Relaxed structures from a DFT study of Mo substituting for Si at the metastable form of the coincidence interface of tetragonal MoSi2(110) with O-terminated α-quartz SiO2(0001)

They can include metastable forms and reference structures, such as a clean host or a free molecule. Learned potentials proposed many of the starting structures, and made any amorphous part.

A periodic cell (Mo48O84Si128, net moment 1.7 μB), relaxed in r2SCAN with the first 48 atoms held:
260
Lattice="13.5521 0 0 6.7438 11.755 0 -0.3492 -0.0214 22.9423" pbc="T T T"
Si 16.511 5.204 0.283
Si 14.201 8.97 0.311
Si 11.928 5.315 0.405
Si 16.348 10.415 0.366
Si 7.39 2.471 0.475
Si 7.372 5.053 0.524
Si 7.349 10.39 0.49
Si 11.913 10.464 0.505
Si 9.685 6.475 0.552
Si 2.932 2.704 0.697
Mo 14.153 3.912 0.733
Mo 16.514 7.814 0.707
Mo 9.684 11.626 0.666
Mo 9.665 3.846 0.772
Si 14.214 6.468 0.814
Mo 7.365 7.794 0.77
Mo 11.899 7.837 0.845
Mo 18.674 11.575 0.752
Mo 14.141 11.664 0.805
Si 5.2 1.276 0.875
Si 9.543 1.252 0.949
Mo 5.162 3.832 0.851
Si 5.188 6.374 0.884
Si 9.77 9.127 0.893
Si 18.676 9.068 0.992
Si 13.552 1.611 1.136
Si 11.629 4.915 20.429
Si 16.412 6.561 20.674
Si 6.897 3.696 20.789
Si 12.889 10.057 20.752
Si 10.749 0.169 20.889
Si 2.037 1.526 20.91
O 11.441 3.391 20.943
Si 7.869 8.209 20.998
O 2.691 5.187 21.535
O 13.506 8.804 21.571
O 2.252 0.127 21.681
O 7.321 2.45 21.734
O 11.479 5.898 21.707
O 16.265 7.817 21.652
O 6.627 4.956 21.784
O 17.121 10.687 21.896
O 12.354 11.065 21.929
O 11.217 1.247 22.045
O 7.086 9.258 22.014
O 1.825 2.641 22.101
O 8.364 7.029 22.054
Si 11.406 2.902 22.54
Mo 1.794 1.88 2.919
Si 8.569 3.203 2.941
Si 10.799 4.501 2.887
Si 15.302 4.527 2.925
Si 15.344 7.144 2.948
Si 13.053 8.452 2.945
Si 8.545 11.033 2.919
Si 13.061 11.017 2.934
Si 17.54 11.031 2.917
Si 8.525 0.549 3.038
Si 4.022 0.559 2.973
Mo 6.282 1.888 3.044
Mo 10.826 1.871 3.022
Si 4.042 3.226 2.995
Si 13.043 3.305 2.956
Si 6.297 4.479 2.957
Mo 4.029 5.829 3.045
Mo 8.551 5.824 2.975
Mo 13.066 5.84 2.996
Si 6.306 7.113 3.009
Si 10.815 7.129 2.974
Si 8.509 8.408 2.963
Si 17.524 8.417 3.047
Mo 6.289 9.725 3.045
Mo 15.317 9.726 3.046
Si 13.063 0.469 3.096
Mo 10.78 9.742 3.055
Si 5.182 1.246 5.217
Si 0.663 1.261 5.238
Si 9.709 1.26 5.235
Si 2.885 2.548 5.219
Si 11.932 2.558 5.248
Mo 14.194 3.849 5.229
Si 7.439 5.166 5.223
Si 11.934 5.169 5.239
Si 5.141 6.46 5.238
Si 9.653 6.455 5.217
Si 14.168 6.468 5.218
Si 5.155 9.081 5.247
Si 9.673 9.082 5.238
Si 14.189 9.093 5.229
Si 16.417 10.379 5.241
Mo 9.645 11.707 5.246
Si 7.43 2.554 5.255
Mo 5.161 3.858 5.261
Mo 9.686 3.862 5.25
Si 2.892 5.168 5.255
Mo 7.414 7.766 5.27
Mo 11.926 7.773 5.264
Mo 16.434 7.775 5.286
Si 7.409 10.366 5.264
Si 11.915 10.377 5.272
Mo 14.174 11.693 5.273
Mo 18.693 11.69 5.27
Si 4.024 0.595 7.459
Si 8.561 0.611 7.494
Si 13.043 0.602 7.505
Mo 1.76 1.912 7.488
Mo 6.304 1.903 7.501
Mo 10.803 1.916 7.496
Si 4.043 3.224 7.484
Si 8.578 3.215 7.545
Si 6.287 4.509 7.519
Si 15.317 4.507 7.543
Mo 4.026 5.833 7.51
Mo 8.546 5.807 7.543
Mo 13.063 5.8 7.519
Si 6.296 7.126 7.504
Si 10.804 7.129 7.474
Si 15.304 7.143 7.498
Si 13.076 8.441 7.54
Si 17.572 8.435 7.519
Mo 6.267 9.715 7.484
Mo 10.766 9.725 7.526
Si 8.519 11.03 7.507
Si 13.033 11.045 7.525
Si 17.569 11.056 7.517
Si 13.053 3.199 7.555
Si 10.816 4.481 7.577
Si 8.564 8.437 7.557
Mo 15.277 9.738 7.563
Mo 5.141 3.868 9.635
Si 0.597 1.256 9.704
Si 5.105 1.298 9.662
Si 2.925 2.493 9.667
Si 9.748 6.45 9.714
Si 14.219 6.488 9.706
Mo 7.493 7.771 9.746
Mo 16.428 7.838 9.726
Si 7.333 10.366 9.725
Si 11.85 10.391 9.732
Si 16.378 10.482 9.71
Mo 9.589 11.703 9.682
Mo 14.087 11.739 9.738
Mo 18.699 11.729 9.668
Si 9.776 1.292 9.763
Si 7.357 2.58 9.78
Mo 14.287 3.827 9.823
Mo 9.728 3.857 9.83
Si 7.464 5.107 9.8
Si 12.033 5.064 9.807
Si 2.958 5.226 9.793
Si 5.098 6.47 9.769
Mo 11.981 7.786 9.75
Si 5.189 9.126 9.783
Mo 9.604 9.057 10.405
Mo 14.166 9.125 10.427
Mo 11.982 2.434 10.794
Si 15.519 3.846 11.931
Si 7.547 6.701 11.932
Si 8.902 11.294 11.925
Si 6.691 0.534 11.952
O 9.908 3.683 11.978
Si 16.638 8.662 11.953
Si 12.331 7.488 12.061
O 3.405 3.123 12.38
O 9.626 9.856 12.517
O 5.327 1.217 12.558
O 12.523 1.814 12.58
O 15.466 9.588 12.698
O 8.591 5.848 12.847
O 6.163 6.724 12.837
O 13.586 6.824 12.842
O 17.936 8.794 12.932
O 7.582 11.543 12.856
O 15.213 4.747 13.25
O 7.59 0.216 13.276
Si 9.301 4.417 13.268
O 11.306 7.906 13.265
Si 4.413 2.298 13.37
Si 13.348 0.852 13.579
Si 5.401 7.821 13.756
Si 10.394 9.131 13.783
Si 14.296 5.884 13.948
Si 15.104 10.68 13.884
O 5.456 3.292 14.095
O 8.135 3.555 14.068
O 10.503 4.775 14.309
O 3.45 1.493 14.396
O 6.553 8.744 14.417
O 12.299 0.006 14.482
O 0.781 1.722 14.543
O 11.373 10.216 14.472
O 16.442 11.176 14.605
O 9.238 8.558 14.719
O 13.137 5.184 14.806
O 15.313 6.827 14.78
O 4.468 7.06 14.824
O 14.043 9.954 14.86
Si 6.805 3.449 15.003
Si 2.168 1.71 15.381
Si 11.646 4.996 15.421
Si 7.795 8.599 15.448
Si 17.761 11.601 15.452
Si 12.591 10.136 15.563
Si 16.657 6.931 15.688
O 6.606 4.806 15.857
O 6.878 2.175 16.016
O 2.3 3.147 16.079
O 10.723 1.238 16.226
O 7.638 7.223 16.233
O 11.297 6.343 16.255
O 11.744 3.697 16.373
O 12.336 8.82 16.44
O 7.791 9.874 16.409
O 12.568 11.507 16.4
O 2.207 0.505 16.453
O 3.271 5.58 16.533
O 18.039 10.411 16.515
O 16.49 8.246 16.61
Si 7.18 5.857 16.938
Si 6.441 1.068 17.121
Si 11.172 2.444 17.213
Si 2.572 4.284 17.187
Si 11.855 7.497 17.237
Si 8.399 11.029 17.344
Si 17.254 9.376 17.491
O 8.509 5.217 17.586
O 14.694 4.735 17.787
O 7.788 0.618 17.913
O 9.878 2.969 18.037
O 6.01 6.228 17.991
O 13.163 6.948 18.008
O 5.277 1.637 18.1
O 12.344 1.894 18.193
O 10.631 7.965 18.194
O 9.616 10.438 18.234
O 7.161 11.522 18.237
O 3.602 3.712 18.273
O 16.134 10.217 18.312
O 4.811 8.629 18.409
Si 9.25 4.314 18.695
Si 14.065 5.851 18.783
Si 15.226 11.384 18.994
Si 13.139 0.827 19.115
Si 4.44 2.614 19.1
Si 5.455 7.291 19.087
Si 10.249 9.236 19.125
O 10.463 5.187 19.33
O 15.284 6.608 19.504
O 8.129 3.94 19.782
O 13.097 5.064 19.796
O 11.618 9.707 19.821
O 14.032 10.733 19.846
O 9.473 0.501 19.957
O 0.664 1.591 20.046
O 3.355 1.808 19.996
O 5.522 3.384 20.008
O 4.327 6.566 19.964
O 6.76 7.705 19.958
O 18.799 11.711 19.964
O 9.142 8.8 20.226

A slab (Mo48O84Si128, net moment 3.6 μB), relaxed in r2SCAN with the first 48 atoms held:
260
Lattice="13.5521 0 0 6.7438 11.755 0 0 0 35.91" pbc="T T F"
Si 11.629 4.915 14.984
Si 16.412 6.561 15.229
Si 6.897 3.696 15.343
Si 12.889 10.057 15.307
Si 10.749 0.169 15.443
Si 2.037 1.526 15.464
O 11.441 3.391 15.498
Si 7.869 8.209 15.552
O 16.243 5.187 16.089
O 13.506 8.804 16.125
O 2.252 0.127 16.235
O 16.265 7.817 16.206
O 7.321 2.45 16.288
O 6.627 4.956 16.338
O 11.479 5.898 16.261
O 17.121 10.687 16.451
O 12.354 11.065 16.483
O 11.217 1.247 16.599
O 8.364 7.029 16.608
O 7.086 9.258 16.568
O 1.825 2.641 16.655
Si 11.406 2.902 17.094
Si 16.162 5.183 17.779
Si 13.852 8.949 17.808
Si 11.579 5.293 17.901
Si 15.999 10.393 17.863
Si 7.041 2.45 17.971
Si 7.023 5.032 18.02
Si 9.335 6.453 18.048
Si 6.999 10.368 17.986
Si 11.564 10.442 18.001
Si 2.583 2.683 18.193
Mo 13.804 3.891 18.23
Mo 16.165 7.792 18.203
Mo 9.335 11.605 18.162
Mo 18.325 11.553 18.248
Mo 4.813 3.811 18.348
Mo 9.316 3.824 18.268
Si 13.864 6.447 18.31
Mo 7.016 7.773 18.266
Mo 11.55 7.816 18.341
Mo 13.792 11.643 18.301
Si 9.194 1.23 18.445
Si 4.851 1.255 18.372
Si 4.839 6.353 18.38
Si 9.421 9.106 18.389
Si 18.327 9.046 18.489
Si 13.203 1.589 18.633
O 3.88 2.503 6.499
O 10.236 9.241 6.722
O 4.845 1.268 6.786
O 8.74 5.082 6.781
O 5.328 7.556 6.795
O 12.908 1.069 6.86
O 15.031 11.206 6.994
O 15.058 5.229 7.105
O 7.734 10.999 7.831
Si 4.481 2.305 7.989
O 8.235 6.043 7.978
O 17.541 9.392 7.969
Si 13.519 0.513 8.24
Si 9.96 9.835 8.201
O 15.641 4.261 8.254
Si 9.052 4.68 8.316
Si 5.043 8.124 8.28
O 9.097 11.275 8.268
O 16.185 9.051 8.383
Si 15.353 10.524 8.404
O 5.631 3.261 8.569
Si 14.589 5.443 8.642
O 10.537 4.72 8.892
O 6.376 8.699 8.983
O 9.104 8.718 9.005
O 11.324 10.267 8.961
O 12.277 0.007 9.148
O 14.401 1.55 9.118
O 8.246 3.5 9.055
O 13.1 5.12 9.101
O 3.599 1.774 9.21
O 14.002 10.101 9.204
O 4.312 7.109 9.307
O 16.296 11.527 9.266
O 15.156 6.667 9.515
Si 6.759 3.431 9.705
Si 7.73 8.614 9.849
Si 11.732 4.974 9.939
Si 2.19 1.686 9.992
Si 12.583 10.153 9.963
Si 17.695 11.652 10.051
Si 16.591 6.888 10.26
O 6.504 4.805 10.515
O 7.721 7.201 10.634
O 6.718 2.167 10.701
O 2.067 3.097 10.775
O 11.418 6.327 10.765
O 12.418 8.803 10.837
O 10.794 1.251 10.924
O 11.863 3.714 10.942
O 7.771 9.83 10.927
O 3.319 5.497 11.049
O 17.889 10.367 11.033
O 12.561 11.43 10.966
O 2.283 0.475 11.071
O 16.437 8.123 11.304
Si 7.165 5.938 11.452
Si 6.373 0.979 11.725
Si 11.92 7.546 11.7
Si 11.227 2.507 11.811
Si 2.562 4.263 11.755
Si 8.366 10.993 11.862
Si 17.179 9.346 12.06
O 8.471 5.302 12.177
O 14.731 4.818 12.387
O 7.76 0.608 12.498
O 6.013 6.395 12.49
O 9.906 3.075 12.572
O 13.174 7.024 12.582
O 10.682 8.018 12.654
O 7.103 11.535 12.723
O 5.234 1.494 12.766
O 3.615 3.662 12.817
O 9.528 10.409 12.841
O 12.351 1.99 12.865
O 16.078 10.188 12.91
O 18.321 8.714 13.037
Si 9.235 4.381 13.247
Si 14.055 5.915 13.349
Si 5.428 7.36 13.64
Si 15.215 11.387 13.56
Si 13.136 0.827 13.657
Si 4.444 2.581 13.665
Si 10.251 9.217 13.651
O 10.439 5.234 13.931
O 15.244 6.667 14.124
O 13.086 5.095 14.348
O 8.138 3.956 14.356
O 11.607 9.699 14.395
O 9.471 0.507 14.526
O 4.319 6.572 14.508
O 14.038 10.762 14.459
O 18.806 11.709 14.535
O 14.227 1.551 14.611
O 3.371 1.828 14.618
O 5.53 3.379 14.559
O 6.721 7.722 14.56
O 9.173 8.721 14.78
Mo 1.442 1.857 20.427
Si 8.219 3.178 20.431
Si 10.451 4.476 20.377
Si 14.954 4.5 20.425
Si 14.997 7.119 20.446
Si 12.708 8.431 20.437
Si 8.194 11.013 20.418
Si 12.714 10.995 20.432
Si 17.192 11.009 20.416
Si 3.674 0.539 20.47
Si 8.177 0.527 20.536
Mo 10.477 1.847 20.52
Mo 5.933 1.86 20.541
Si 3.691 3.2 20.494
Si 12.69 3.278 20.45
Si 5.943 4.452 20.459
Mo 3.679 5.806 20.536
Mo 8.198 5.801 20.468
Mo 12.718 5.814 20.493
Si 5.953 7.09 20.502
Si 10.466 7.106 20.464
Si 8.157 8.386 20.459
Si 17.176 8.394 20.55
Mo 5.94 9.704 20.541
Mo 14.969 9.704 20.536
Si 12.716 0.454 20.604
Mo 10.431 9.723 20.552
Si 4.828 1.222 22.718
Si 9.357 1.225 22.729
Si 2.538 2.523 22.74
Si 7.077 2.524 22.742
Mo 9.338 3.831 22.736
Mo 13.848 3.817 22.729
Si 7.082 5.141 22.714
Si 11.592 5.148 22.731
Si 16.103 5.136 22.747
Si 4.793 6.431 22.735
Si 9.304 6.431 22.695
Si 13.83 6.45 22.712
Mo 11.583 7.752 22.742
Si 9.319 9.055 22.724
Si 13.85 9.066 22.728
Si 18.357 9.055 22.748
Si 16.074 10.352 22.741
Mo 9.286 11.688 22.749
Si 13.866 1.238 22.762
Si 11.582 2.528 22.763
Mo 4.808 3.823 22.754
Mo 7.06 7.743 22.759
Mo 16.092 7.743 22.776
Si 7.055 10.346 22.758
Si 11.582 10.361 22.754
Mo 13.827 11.671 22.778
Mo 18.341 11.666 22.771
Si 3.662 0.547 24.947
Si 10.452 7.112 24.925
Si 8.207 0.582 25.041
Si 12.688 0.557 25.014
Mo 5.953 1.879 24.993
Mo 10.463 1.887 25.029
Si 8.23 3.207 24.986
Si 5.916 4.461 24.977
Si 10.459 4.483 25.024
Si 14.983 4.487 24.978
Mo 3.689 5.781 24.979
Mo 8.187 5.797 25.004
Mo 12.712 5.811 24.983
Si 5.944 7.093 25.033
Si 14.981 7.122 25.046
Si 8.171 8.386 25.031
Si 12.743 8.424 25.038
Si 17.228 8.399 25.007
Mo 5.925 9.687 24.982
Mo 10.434 9.696 24.962
Mo 14.966 9.72 25.022
Si 8.163 10.989 25
Si 17.209 11.011 25.039
Mo 1.419 1.876 25.06
Si 3.661 3.162 25.088
Si 12.673 3.182 25.079
Si 12.709 11.008 25.056
Si 4.685 1.153 27.097
Si 13.809 1.124 27.236
Si 7.144 2.549 27.167
Mo 4.812 3.739 27.248
Mo 9.362 3.889 27.226
Mo 13.858 3.885 27.183
Si 7.013 5.094 27.221
Si 4.768 6.381 27.247
Si 9.393 6.493 27.206
Mo 16.138 7.739 27.219
Mo 11.59 7.784 27.18
Si 9.347 9.062 27.241
Mo 9.296 11.599 27.156
Mo 18.33 11.648 27.178
Si 16.182 5.125 27.296
Si 11.624 5.176 27.269
Si 13.915 6.426 27.326
Mo 7.081 7.684 27.255
Si 18.401 9.041 27.254
Si 7.003 10.268 27.27
Si 11.504 10.346 27.281
Si 16.045 10.383 27.279
Mo 13.752 11.744 27.272
Si 9.408 1.269 27.365
Mo 13.8 9.114 27.628
Mo 11.607 2.598 27.698
Mo 2.455 2.548 27.785
Si 5.795 1.968 29.026
Si 8.145 5.9 29.076
Si 13.692 2.449 29.303
Si 12.715 7.305 29.34
Si 1.687 0.723 29.358
Si 14.956 7.728 29.411

A slab (Mo47O84Si129, net moment 3.6 μB), relaxed in r2SCAN with the first 48 atoms held:
260
Lattice="13.5521 0 0 6.7438 11.755 0 0 0 35.91" pbc="T T F"
Si 11.629 4.915 14.984
Si 16.412 6.561 15.229
Si 6.897 3.696 15.343
Si 12.889 10.057 15.307
Si 10.749 0.169 15.443
Si 2.037 1.526 15.464
O 11.441 3.391 15.498
Si 7.869 8.209 15.552
O 16.243 5.187 16.089
O 13.506 8.804 16.125
O 2.252 0.127 16.235
O 16.265 7.817 16.206
O 7.321 2.45 16.288
O 6.627 4.956 16.338
O 11.479 5.898 16.261
O 17.121 10.687 16.451
O 12.354 11.065 16.483
O 11.217 1.247 16.599
O 8.364 7.029 16.608
O 7.086 9.258 16.568
O 1.825 2.641 16.655
Si 11.406 2.902 17.094
Si 16.162 5.183 17.779
Si 13.852 8.949 17.808
Si 11.579 5.293 17.901
Si 15.999 10.393 17.863
Si 7.041 2.45 17.971
Si 7.023 5.032 18.02
Si 9.335 6.453 18.048
Si 6.999 10.368 17.986
Si 11.564 10.442 18.001
Si 2.583 2.683 18.193
Mo 13.804 3.891 18.23
Mo 16.165 7.792 18.203
Mo 9.335 11.605 18.162
Mo 18.325 11.553 18.248
Mo 4.813 3.811 18.348
Mo 9.316 3.824 18.268
Si 13.864 6.447 18.31
Mo 7.016 7.773 18.266
Mo 11.55 7.816 18.341
Mo 13.792 11.643 18.301
Si 9.194 1.23 18.445
Si 4.851 1.255 18.372
Si 4.839 6.353 18.38
Si 9.421 9.106 18.389
Si 18.327 9.046 18.489
Si 13.203 1.589 18.633
O 3.892 2.487 6.499
O 10.236 9.239 6.721
O 4.855 1.253 6.795
O 8.735 5.082 6.783
O 5.327 7.552 6.795
O 12.909 1.062 6.861
O 15.03 11.204 6.994
O 15.054 5.231 7.101
O 7.739 10.997 7.832
Si 4.49 2.297 7.991
O 8.23 6.04 7.981
O 17.547 9.392 7.97
Si 13.524 0.511 8.242
O 15.643 4.262 8.246
Si 9.963 9.831 8.201
Si 9.054 4.681 8.317
Si 5.047 8.121 8.28
O 9.101 11.272 8.272
O 16.19 9.05 8.38
Si 15.357 10.522 8.403
O 5.639 3.255 8.568
Si 14.591 5.442 8.64
O 10.541 4.726 8.886
O 6.381 8.696 8.981
O 9.108 8.714 9.006
O 11.33 10.262 8.959
O 14.407 1.55 9.114
O 8.253 3.5 9.059
O 13.105 5.117 9.106
O 12.283 0.009 9.153
O 3.605 1.774 9.213
O 14.008 10.097 9.206
O 4.316 7.109 9.31
O 16.3 11.526 9.262
O 15.159 6.666 9.513
Si 6.764 3.432 9.706
Si 7.733 8.615 9.849
Si 11.733 4.975 9.938
Si 2.193 1.689 9.991
Si 12.587 10.152 9.962
Si 17.698 11.652 10.052
Si 16.593 6.889 10.261
O 6.506 4.809 10.51
O 7.721 7.207 10.643
O 6.722 2.171 10.707
O 2.068 3.104 10.767
O 11.42 6.328 10.765
O 12.421 8.805 10.841
O 10.792 1.25 10.924
O 11.858 3.713 10.941
O 7.774 9.837 10.921
O 17.89 10.366 11.034
O 12.564 11.433 10.96
O 2.283 0.483 11.076
O 3.321 5.5 11.053
O 16.436 8.125 11.302
Si 7.167 5.938 11.453
Si 6.375 0.979 11.725
Si 11.921 7.546 11.701
Si 11.226 2.506 11.811
Si 2.563 4.264 11.755
Si 8.367 10.996 11.862
Si 17.18 9.345 12.06
O 8.473 5.299 12.174
O 14.732 4.816 12.39
O 7.761 0.605 12.497
O 6.014 6.389 12.493
O 9.907 3.072 12.575
O 13.175 7.023 12.583
O 10.682 8.017 12.654
O 7.103 11.533 12.724
O 5.234 1.491 12.766
O 3.616 3.658 12.814
O 9.53 10.41 12.839
O 12.353 1.989 12.863
O 16.08 10.187 12.913
O 18.322 8.711 13.034
Si 9.235 4.38 13.248
Si 14.056 5.914 13.349
Si 5.429 7.358 13.639
Si 15.216 11.386 13.561
Si 13.136 0.826 13.657
Si 4.444 2.579 13.665
Si 10.251 9.217 13.651
O 10.44 5.234 13.93
O 15.245 6.667 14.123
O 8.139 3.958 14.357
O 13.088 5.095 14.35
O 11.607 9.699 14.394
O 9.471 0.507 14.527
O 4.319 6.571 14.509
O 14.038 10.762 14.46
O 18.806 11.71 14.535
O 14.227 1.551 14.611
O 3.372 1.827 14.618
O 5.531 3.378 14.557
O 6.722 7.722 14.559
O 9.173 8.722 14.78
Mo 1.441 1.858 20.425
Si 8.22 3.177 20.431
Si 10.452 4.476 20.378
Si 14.953 4.501 20.424
Si 14.996 7.118 20.447
Si 12.707 8.431 20.438
Si 8.195 11.012 20.421
Si 12.713 10.994 20.431
Si 17.191 11.009 20.416
Si 3.673 0.538 20.471
Si 8.176 0.525 20.535
Mo 10.478 1.846 20.517
Mo 5.933 1.86 20.541
Si 3.691 3.2 20.492
Si 12.691 3.279 20.45
Si 5.947 4.453 20.452
Mo 3.68 5.805 20.537
Mo 8.2 5.801 20.467
Mo 12.717 5.816 20.494
Si 5.955 7.09 20.502
Si 10.466 7.107 20.465
Si 8.159 8.387 20.461
Mo 5.941 9.703 20.541
Mo 14.969 9.702 20.537
Si 12.714 0.452 20.601
Si 17.176 8.393 20.551
Mo 10.431 9.722 20.553
Si 4.829 1.216 22.719
Si 9.358 1.226 22.721
Si 2.535 2.518 22.724
Si 7.077 2.522 22.743
Mo 4.81 3.826 22.748
Mo 9.339 3.831 22.738
Mo 13.846 3.822 22.728
Si 7.085 5.143 22.709
Si 11.593 5.149 22.738
Si 16.098 5.138 22.747
Si 4.796 6.431 22.732
Si 9.308 6.432 22.694
Si 13.828 6.449 22.721
Mo 11.583 7.753 22.748
Si 9.32 9.059 22.73
Si 13.848 9.064 22.729
Si 18.358 9.055 22.748
Si 16.073 10.35 22.738
Si 13.863 1.235 22.754
Si 11.584 2.53 22.762
Mo 7.061 7.745 22.761
Mo 16.094 7.74 22.779
Si 7.057 10.345 22.763
Si 11.579 10.363 22.762
Mo 9.289 11.686 22.75
Mo 13.828 11.668 22.778
Mo 18.341 11.664 22.769
Si 10.454 7.117 24.932
Si 3.668 0.55 24.976
Si 8.203 0.582 25.025
Si 12.683 0.551 25.013
Mo 1.416 1.867 25.018
Mo 5.944 1.879 24.994
Mo 10.462 1.886 25.015
Si 3.695 3.166 24.993
Si 8.222 3.207 24.986
Si 5.927 4.463 24.98
Si 10.466 4.486 25.028
Si 14.963 4.487 24.996
Mo 3.685 5.772 24.986
Mo 8.195 5.801 24.99
Mo 12.718 5.809 25.002
Si 5.946 7.094 25.031
Si 8.177 8.392 25.037
Si 12.733 8.423 25.04
Si 17.227 8.395 25.006
Mo 5.922 9.686 24.989
Mo 10.431 9.71 24.977
Mo 14.966 9.708 25.017
Si 8.167 11.004 25.021
Si 17.203 11.007 25.032
Si 12.702 3.176 25.098
Si 14.977 7.119 25.06
Si 12.709 11.007 25.065
Si 13.786 1.115 27.238
Si 4.746 1.158 27.183
Si 2.554 2.55 27.25
Si 7.138 2.553 27.19
Mo 4.827 3.78 27.206
Mo 13.845 3.814 27.226
Mo 9.328 3.9 27.225
Si 7.011 5.103 27.192
Si 16.179 5.132 27.249
Si 4.774 6.38 27.246
Si 9.389 6.508 27.192
Mo 16.145 7.733 27.226
Mo 11.585 7.78 27.187
Mo 18.308 11.643 27.186
Mo 9.279 11.665 27.19
Mo 13.789 11.712 27.248
Si 9.361 1.245 27.339
Si 11.636 5.18 27.296
Mo 7.086 7.686 27.25
Si 18.399 9.037 27.261
Si 9.343 9.093 27.265
Si 6.99 10.274 27.273
Si 11.488 10.36 27.319
Si 16.041 10.363 27.275
Si 13.937 6.369 27.365
Mo 11.527 2.579 27.598
Mo 13.792 9.108 27.599
Si 5.837 2.022 29.05
Si 8.149 5.872 29.057
Si 1.73 1.28 29.178
Si 12.717 7.258 29.332
Si 13.185 2.194 29.359
Si 14.953 7.784 29.409
